Relaxed structures: Au on InGaAs2(001)

The contact is strained to fit the semiconductor's face, in one or more orientations, and the learned potential PET-MAD chose the terminations. DFT then relaxed each cell, with the semiconductor's middle held.

A periodic cell with two interfaces (As40Au56Ga20In24), relaxed in r2SCAN:
140
Lattice="8.3083 0 0 0 8.3083 0 -2.0727 -2.1059 45.995" pbc="T T T"
Ga 0 0 0
Ga 4.154 0 0
Ga 0 4.154 0
Ga 4.154 4.154 0
As 2.077 0 1.363
As 6.231 0 1.363
As 2.077 4.154 1.363
As 6.231 4.154 1.363
In 2.077 2.077 2.96
In 6.231 2.077 2.96
In 2.077 6.231 2.96
In 6.231 6.231 2.96
As 0 2.077 4.557
As 4.154 2.077 4.557
As 0 6.231 4.557
As 4.154 6.231 4.557
Ga 0 0 5.92
Ga 4.154 0 5.92
Ga 0 4.154 5.92
Ga 4.154 4.154 5.92
As 2.077 -0.003 7.294
As 6.231 -0.003 7.294
As 2.077 4.151 7.294
As 6.231 4.151 7.294
In 2.076 2.073 8.902
In 6.23 2.073 8.902
In 2.076 6.227 8.902
In 6.23 6.227 8.902
As -0.001 2.069 10.507
As 4.153 2.069 10.507
As -0.001 6.223 10.507
As 4.153 6.223 10.507
Ga 0 -0.008 11.886
Ga 4.154 -0.008 11.886
Ga 0 4.146 11.886
Ga 4.154 4.146 11.886
As 2.077 -0.011 13.262
As 6.231 -0.011 13.262
As 2.077 4.143 13.262
As 6.231 4.143 13.262
In 2.075 2.065 14.927
In 6.231 2.065 14.927
In 2.075 6.219 14.927
In 6.231 6.219 14.927
Au -0.001 2.062 16.763
Au 4.153 2.062 16.763
Au -0.001 6.216 16.763
Au 4.153 6.216 16.763
Au 2.077 -0.015 16.956
Au 6.23 -0.015 16.956
Au 2.077 4.139 16.956
Au 6.23 4.139 16.956
Au 2.077 2.062 18.947
Au 6.232 2.062 18.947
Au 2.077 6.216 18.947
Au 6.232 6.216 18.947
Au 0 -0.016 18.977
Au 4.155 -0.016 18.978
Au 0 4.139 18.977
Au 4.154 4.139 18.978
Au 2.078 -0.015 20.989
Au 6.233 -0.015 20.989
Au 0.002 2.062 20.997
Au 4.156 2.062 20.997
Au 2.078 4.139 20.989
Au 6.233 4.139 20.989
Au 0.002 6.216 20.997
Au 4.156 6.216 20.997
Au 0.002 -0.015 23.033
Au 4.156 -0.015 23.033
Au 2.08 2.062 23.014
Au 6.234 2.062 23.014
Au 0.002 4.139 23.033
Au 4.156 4.139 23.033
Au 2.08 6.216 23.014
Au 6.234 6.216 23.014
Au 0.003 2.062 25.047
Au 4.157 2.062 25.047
Au 0.003 6.216 25.047
Au 4.157 6.216 25.047
Au 2.08 -0.015 25.054
Au 6.234 -0.015 25.054
Au 2.08 4.139 25.054
Au 6.234 4.139 25.054
Au 0.003 -0.016 27.086
Au 4.157 -0.016 27.086
Au 2.08 2.061 27.058
Au 6.235 2.061 27.058
Au 0.003 4.138 27.086
Au 4.157 4.138 27.086
Au 2.08 6.216 27.057
Au 6.235 6.215 27.057
Au 2.08 -0.017 29.071
Au 6.234 -0.017 29.071
Au 2.08 4.138 29.071
Au 6.234 4.138 29.071
Au 0.003 2.06 29.26
Au 4.157 2.06 29.26
Au 0.003 6.214 29.261
Au 4.157 6.214 29.261
In 0.004 -0.017 31.092
In 4.158 -0.017 31.092
In 0.004 4.136 31.092
In 4.158 4.136 31.092
As 2.081 -0.022 32.752
As 6.235 -0.022 32.752
As 2.081 4.132 32.752
As 6.235 4.132 32.752
Ga 2.082 2.055 34.123
Ga 6.236 2.055 34.123
Ga 2.082 6.209 34.123
Ga 6.236 6.209 34.123
As 0.005 2.053 35.498
As 4.159 2.053 35.498
As 0.005 6.207 35.498
As 4.159 6.207 35.498
In 0.004 -0.024 37.1
In 4.158 -0.024 37.1
In 0.004 4.13 37.1
In 4.158 4.13 37.1
As 2.081 -0.028 38.704
As 6.235 -0.028 38.704
As 2.081 4.126 38.704
As 6.235 4.126 38.704
Ga 2.081 2.048 40.075
Ga 6.236 2.048 40.075
Ga 2.081 6.202 40.075
Ga 6.236 6.202 40.075
As 0.004 2.048 41.438
As 4.159 2.048 41.438
As 0.004 6.202 41.438
As 4.159 6.202 41.438
In 0.004 -0.029 43.035
In 4.159 -0.029 43.035
In 0.004 4.125 43.035
In 4.159 4.125 43.035
As 2.081 -0.029 44.632
As 6.236 -0.029 44.632
As 2.081 4.125 44.632
As 6.236 4.125 44.632

A periodic cell with two interfaces (As50Au72Ga25In30), relaxed in r2SCAN:
177
Lattice="4.1541 4.1541 0 -12.4624 8.3083 0 -1.4441 -2.1322 46.5711" pbc="T T T"
Ga 0 0 0
Ga -4.154 4.154 0
Ga 0 4.154 0
Ga -8.308 8.308 0
Ga -4.154 8.308 0
As -6.231 4.154 1.363
As -2.077 4.154 1.363
As 2.077 4.154 1.363
As -10.385 8.308 1.363
As -6.231 8.308 1.363
In -2.077 2.077 2.96
In 2.077 2.077 2.96
In -6.231 6.231 2.96
In -2.077 6.231 2.96
In -6.231 10.385 2.96
As 0 2.077 4.557
As -8.308 6.231 4.557
As -4.154 6.231 4.557
As 0 6.231 4.557
As -8.308 10.385 4.557
Ga 0 0 5.92
Ga -4.154 4.154 5.92
Ga 0 4.154 5.92
Ga -8.308 8.308 5.92
Ga -4.154 8.308 5.92
As -2.075 4.144 7.28
As 2.08 4.136 7.285
As -6.233 4.165 7.28
As -10.387 8.302 7.285
As -6.232 8.315 7.285
In -2.053 2.06 8.877
In 2.071 2.06 8.899
In -6.242 6.241 8.889
In -2.085 6.233 8.863
In -6.236 10.387 8.899
As 0.004 6.213 10.437
As 0.003 2.043 10.508
As -4.154 6.244 10.466
As -8.314 6.262 10.502
As -8.313 10.356 10.506
Ga -4.138 4.135 11.779
Ga 0.002 4.156 11.823
Ga -4.17 8.33 11.829
Ga -0.005 -0.051 11.877
Ga -8.308 8.314 11.922
As -6.205 4.146 13.141
As 2.047 4.137 13.232
As -2.088 4.152 13.17
As -10.412 8.27 13.299
As -6.193 8.283 13.275
In -2.065 2.094 14.84
In -5.851 6.132 14.84
In -2.18 6.252 14.795
In 1.611 2.073 14.863
In -10.224 6.186 14.962
Au -0.278 2.699 16.847
Au -3.93 6.172 16.879
Au -3.16 3.396 17.05
Au -5.962 4.058 17.017
Au -8.693 4.837 17.067
Au -1.007 5.449 17.112
Au -2.404 0.614 17.174
Au -9.377 7.595 17.209
Au -12.107 8.257 17.178
Au -6.689 6.885 17.273
Au -7.304 9.648 17.274
Au -9.974 10.342 17.375
Au -1.505 3.856 19.489
Au -4.286 4.579 19.473
Au -2.225 6.636 19.516
Au -0.814 1.116 19.637
Au -3.604 1.805 19.59
Au -7.069 5.239 19.618
Au -4.961 7.343 19.556
Au 1.235 3.198 19.676
Au -9.824 5.952 19.746
Au -7.743 8.03 19.723
Au -10.52 8.718 19.743
Au -8.434 10.815 19.774
Au -2.678 5.043 21.943
Au -1.988 2.288 22.013
Au -4.762 2.984 21.964
Au -7.532 3.659 22.004
Au 0.079 4.361 22.038
Au -5.439 5.742 21.979
Au -1.299 -0.476 22.142
Au 0.781 1.593 22.13
Au -8.21 6.436 22.123
Au -6.136 8.509 22.115
Au -10.99 7.135 22.196
Au -8.905 9.207 22.187
Au -3.142 3.467 24.402
Au -5.924 4.16 24.39
Au -1.074 5.541 24.393
Au -3.849 6.234 24.394
Au -2.445 0.696 24.492
Au -0.38 2.765 24.496
Au -8.695 4.853 24.501
Au -6.621 6.926 24.492
Au 0.312 0.017 24.617
Au 2.391 2.077 24.581
Au -9.391 7.62 24.596
Au -7.304 9.698 24.607
Au -3.606 1.888 26.827
Au -6.38 2.58 26.8
Au -4.32 4.653 26.803
Au -1.54 3.96 26.86
Au -7.084 5.354 26.9
Au -5.028 7.43 26.864
Au 1.239 3.263 26.964
Au -12.626 6.742 27.018
Au -7.79 8.104 27.005
Au -0.847 1.22 27.065
Au -9.833 6.064 27.061
Au -10.552 8.828 27.094
Au -7.564 3.671 29.231
Au 0.048 4.532 29.263
Au -2.699 5.159 29.309
Au -4.817 3.064 29.359
Au -5.46 5.797 29.356
Au -6.156 8.55 29.437
Au -1.304 -0.349 29.547
Au -2.058 2.395 29.522
Au -10.994 7.164 29.486
Au -8.931 9.313 29.495
Au 0.757 1.78 29.693
Au -8.225 6.44 29.712
In -3.482 3.96 31.612
In 0.723 3.725 31.727
In -7.71 4.554 31.733
In -7.701 8.219 31.753
In -11.862 8.309 31.778
As -5.573 4.133 33.271
As -1.424 4.067 33.296
As -1.448 -0.073 33.43
As -9.764 8.272 33.41
As -5.602 8.293 33.37
Ga -5.604 2.029 34.649
Ga -1.469 2.046 34.744
Ga -5.553 6.181 34.703
Ga -9.763 6.19 34.767
Ga -9.74 10.323 34.797
As -3.554 2.033 36.071
As 0.614 2.026 36.108
As -11.821 6.18 36.143
As -7.646 6.177 36.072
As -3.493 6.182 36.067
In -3.535 -0.04 37.684
In -7.662 4.104 37.674
In -3.524 4.106 37.674
In -7.661 8.233 37.699
In -11.836 8.268 37.714
As -1.459 -0.052 39.292
As -9.736 4.097 39.288
As -5.594 4.101 39.286
As -1.453 4.101 39.287
As -9.745 8.253 39.292
Ga -5.598 2.022 40.651
Ga -1.444 2.022 40.651
Ga -9.752 6.176 40.651
Ga -5.598 6.176 40.651
Ga -9.752 10.33 40.651
As -3.521 2.022 42.014
As 0.633 2.022 42.014
As -11.83 6.176 42.014
As -7.675 6.176 42.014
As -3.521 6.176 42.014
In -3.521 -0.055 43.611
In -7.675 4.099 43.611
In -3.521 4.099 43.611
In -11.83 8.253 43.611
In -7.675 8.253 43.611
As -1.444 -0.055 45.208
As -9.752 4.099 45.208
As -5.598 4.099 45.208
As -1.444 4.099 45.208
As -9.752 8.253 45.208

A periodic cell with two interfaces (As40Au51Ga20In24), relaxed in r2SCAN:
135
Lattice="8.3083 0 0 0 8.3083 0 -0.8838 -2.1036 44.5046" pbc="T T T"
Ga 0 0 0
Ga 4.154 0 0
Ga 0 4.154 0
Ga 4.154 4.154 0
As 2.077 0 1.363
As 6.231 0 1.363
As 2.077 4.154 1.363
As 6.231 4.154 1.363
In 2.077 2.077 2.96
In 6.231 2.077 2.96
In 2.077 6.231 2.96
In 6.231 6.231 2.96
As 0 2.077 4.557
As 4.154 2.077 4.557
As 0 6.231 4.557
As 4.154 6.231 4.557
Ga 0 0 5.92
Ga 4.154 0 5.92
Ga 0 4.154 5.92
Ga 4.154 4.154 5.92
As 2.075 0.004 7.289
As 6.229 0.004 7.289
As 2.075 4.143 7.289
As 6.229 4.143 7.288
In 2.068 2.073 8.909
In 6.223 2.073 8.908
In 2.069 6.227 8.876
In 6.222 6.227 8.876
As -0.011 2.07 10.517
As 4.145 2.07 10.517
As -0.011 6.224 10.468
As 4.144 6.224 10.47
Ga -0.014 -0.032 11.865
Ga 4.139 -0.031 11.867
Ga -0.014 4.17 11.866
Ga 4.139 4.17 11.867
As 2.058 -0.066 13.239
As 6.213 -0.065 13.242
As 2.059 4.201 13.239
As 6.213 4.201 13.242
In 2.071 2.067 14.794
In 6.219 2.067 14.799
In 2.071 6.221 14.996
In 6.234 6.221 14.997
Au -0.009 -0.715 16.439
Au 4.143 -0.718 16.44
Au -0.009 4.844 16.44
Au 4.143 4.847 16.44
Au -0.014 2.065 16.537
Au 4.138 2.065 16.529
Au 2.062 0.659 17.953
Au 6.22 0.659 17.95
Au 2.062 3.466 17.953
Au 6.22 3.467 17.95
Au 2.064 6.217 18.037
Au 6.223 6.217 18.032
Au 0 2.061 19.527
Au 4.151 2.061 19.508
Au -0.005 -0.704 19.558
Au 4.149 -0.701 19.551
Au -0.005 4.826 19.558
Au 4.149 4.824 19.552
Au 2.081 0.674 21.047
Au 6.231 0.675 21.038
Au 2.081 3.447 21.047
Au 6.232 3.446 21.038
Au 2.09 6.215 21.055
Au 6.242 6.215 21.053
Au 0.012 2.061 22.489
Au 4.144 2.061 22.513
Au 0.023 -0.713 22.579
Au 4.151 -0.714 22.566
Au 0.023 4.834 22.579
Au 4.151 4.836 22.566
Au 6.226 0.671 24.035
Au 6.227 3.45 24.034
Au 2.07 0.655 24.087
Au 2.07 3.466 24.087
Au 6.27 6.215 24.103
Au 2.094 6.215 24.182
Au 0.008 2.06 25.408
Au 4.127 2.06 25.465
Au 0.038 -0.715 25.643
Au 4.268 -0.723 25.577
Au 0.038 4.836 25.642
Au 4.268 4.844 25.576
Au 2.308 0.416 27.138
Au 6.404 0.645 27.102
Au 6.404 3.473 27.102
Au 2.307 3.703 27.137
Au 6.541 6.213 27.581
Au 1.067 6.213 27.9
Au 3.828 6.213 28.094
Au 0.284 2.059 28.195
Au 4.264 2.059 28.28
In 5.336 -0.197 29.536
In 5.335 4.313 29.536
In 1.216 -0.05 29.699
In 1.216 4.168 29.698
As 7.378 -0.056 31.244
As 7.378 4.168 31.244
As 3.313 -0.022 31.287
As 3.313 4.134 31.287
Ga 7.394 2.056 32.591
Ga 3.3 2.056 32.653
Ga 3.273 6.21 32.662
Ga 7.411 6.21 32.659
As 1.179 2.055 33.971
As 5.362 2.055 34.027
As 1.187 6.209 34.015
As 5.343 6.209 34.037
In 1.187 -0.01 35.6
In 5.349 -0.021 35.626
In 1.187 4.119 35.6
In 5.349 4.13 35.626
As 3.262 -0.022 37.213
As 7.429 -0.025 37.219
As 3.262 4.125 37.213
As 7.429 4.127 37.219
Ga 3.27 2.051 38.584
Ga 7.425 2.051 38.584
Ga 3.27 6.205 38.584
Ga 7.425 6.205 38.584
As 1.193 2.051 39.947
As 5.347 2.051 39.947
As 1.193 6.205 39.947
As 5.347 6.205 39.947
In 1.193 -0.026 41.545
In 5.347 -0.026 41.545
In 1.193 4.128 41.545
In 5.347 4.128 41.545
As 3.27 -0.026 43.142
As 7.425 -0.026 43.142
As 3.27 4.128 43.142
As 7.425 4.128 43.142

A periodic cell with two interfaces (As50Au70Ga25In31), relaxed in r2SCAN:
176
Lattice="4.1541 8.3083 0 -8.3083 4.1541 0 -3.0394 1.5144 46.4526" pbc="T T T"
Ga 0 0 0
Ga -4.154 4.154 0
Ga 0 4.154 0
Ga -4.154 8.308 0
Ga 0 8.308 0
As -6.231 4.154 1.363
As -2.077 4.154 1.363
As -6.231 8.308 1.363
As -2.077 8.308 1.363
As 2.077 8.308 1.363
In -2.077 2.077 2.96
In -6.231 6.231 2.96
In -2.077 6.231 2.96
In 2.077 6.231 2.96
In -2.077 10.385 2.96
As -4.154 2.077 4.557
As 0 2.077 4.557
As -4.154 6.231 4.557
As 0 6.231 4.557
As -4.154 10.385 4.557
Ga -8.308 4.154 5.92
Ga -4.154 4.154 5.92
Ga 0 4.154 5.92
Ga -4.154 8.308 5.92
Ga 0 8.308 5.92
As -2.08 4.147 7.28
As -6.231 4.154 7.288
As -6.231 8.316 7.284
As -2.072 8.305 7.275
As 2.077 8.314 7.297
In -2.105 2.087 8.907
In -6.24 6.24 8.886
In -2.072 6.226 8.871
In 2.092 6.232 8.902
In -2.063 10.375 8.881
As -0.016 2.105 10.483
As -4.144 6.209 10.468
As -0.006 6.269 10.486
As -4.122 10.333 10.486
As -0.023 10.394 10.534
Ga 0.07 4.205 11.839
Ga -4.128 12.442 11.784
Ga -4.201 4.175 11.892
Ga -4.111 8.24 11.868
Ga -0.024 8.32 11.905
As 2.126 8.228 13.152
As -6.193 8.275 13.221
As -2.078 4.195 13.252
As -6.294 4.375 13.263
As -2.077 8.203 13.312
In -1.312 1.921 14.685
In -2.305 10.471 14.673
Au -2.08 6.185 14.85
Au -6.74 6.431 14.81
In -6.016 10.323 14.839
Au -3.681 3.609 15.32
Au -7.221 8.33 16.81
Au -4.09 10.694 16.761
In -5.205 5.213 16.927
Au -8.038 5.289 16.923
In -1.495 7.772 16.942
Au -4.424 7.883 17.038
Au -2.5 1.594 17.143
In -1.672 4.571 17.066
Au -1.116 10.522 17.115
Au 1.255 7.045 17.177
Au -0.694 2.971 19.144
Au -6.602 3.863 19.073
Au -3.183 6.285 19.063
Au -2.827 9.25 19.104
Au -5.285 12.475 19.142
Au -3.629 3.48 19.161
Au -0.319 5.852 19.229
Au -6.17 6.743 19.156
Au 0.085 8.77 19.206
Au -5.71 9.588 19.155
Au -2.404 1.746 21.192
Au -2.001 4.654 21.227
Au -4.901 5.082 21.192
Au -7.808 5.479 21.204
Au 1.364 7.138 21.222
Au -1.589 7.566 21.212
Au -4.437 7.976 21.188
Au -7.358 8.369 21.24
Au -1.157 10.489 21.167
Au -4.043 10.884 21.189
Au -0.747 2.989 23.248
Au -6.538 3.823 23.249
Au -3.661 3.413 23.258
Au -0.324 5.901 23.252
Au -3.243 6.32 23.286
Au -6.115 6.714 23.268
Au 0.078 8.81 23.253
Au -2.796 9.235 23.266
Au -5.697 9.636 23.256
Au -5.297 12.551 23.253
Au -2.404 1.764 25.311
Au -2.013 4.623 25.315
Au -7.794 5.46 25.32
Au 1.349 7.179 25.273
Au -1.57 7.556 25.324
Au -4.469 7.975 25.334
Au -7.387 8.356 25.275
Au -1.13 10.493 25.346
Au -4.02 10.907 25.323
Au -4.923 5.035 25.359
Au -0.294 5.859 27.275
Au -3.299 6.229 27.339
Au -2.746 9.277 27.336
Au -5.756 9.653 27.282
Au -0.773 2.962 27.368
Au -6.225 6.701 27.395
Au 0.175 8.823 27.391
Au -5.273 12.557 27.359
Au -3.701 3.349 27.55
Au -6.5 3.851 27.552
Au -1.585 7.383 29.262
Au -4.457 8.124 29.266
Au -2.013 4.647 29.414
Au -4.046 10.857 29.422
Au -7.381 8.436 29.48
Au -6.978 11.23 29.464
Au -2.345 1.661 29.656
Au -4.953 5.295 29.678
Au -7.846 5.532 29.659
Au -1.086 10.207 29.679
In -9.21 7.474 31.51
In -5.172 12.214 31.51
In -5.114 3.6 31.746
In -5.161 7.227 31.671
In -0.942 8.285 31.683
As -2.948 3.586 33.248
As -7.218 7.687 33.246
As -3.049 7.746 33.218
As 1.134 7.803 33.234
As -3.128 11.904 33.243
Ga -3.023 1.546 34.649
Ga -2.966 5.674 34.593
Ga -7.196 9.828 34.566
Ga -3.117 9.816 34.593
Ga -7.212 5.634 34.652
As -5.084 5.658 35.942
As -0.998 9.833 35.94
As -9.272 5.668 36.025
As -0.927 5.677 35.977
As -5.156 9.818 35.977
In -5.117 3.59 37.556
In -5.119 7.724 37.557
In -9.263 7.76 37.59
In -0.963 7.769 37.558
In -5.126 11.887 37.592
As -7.189 3.589 39.169
As -3.045 3.593 39.168
As -7.183 7.744 39.176
As -3.041 7.746 39.161
As -7.207 11.901 39.176
Ga -3.039 1.514 40.532
Ga -7.193 5.669 40.532
Ga -3.039 5.669 40.532
Ga -7.193 9.823 40.532
Ga -3.039 9.823 40.532
As -9.271 5.669 41.895
As -5.116 5.669 41.895
As -0.962 5.669 41.895
As -5.116 9.823 41.895
As -0.962 9.823 41.895
In -5.116 3.592 43.493
In -9.271 7.746 43.493
In -5.116 7.746 43.493
In -0.962 7.746 43.493
In -5.116 11.9 43.493
As -7.193 3.592 45.09
As -3.039 3.592 45.09
As -7.193 7.746 45.09
As -3.039 7.746 45.09
As -7.193 11.9 45.09
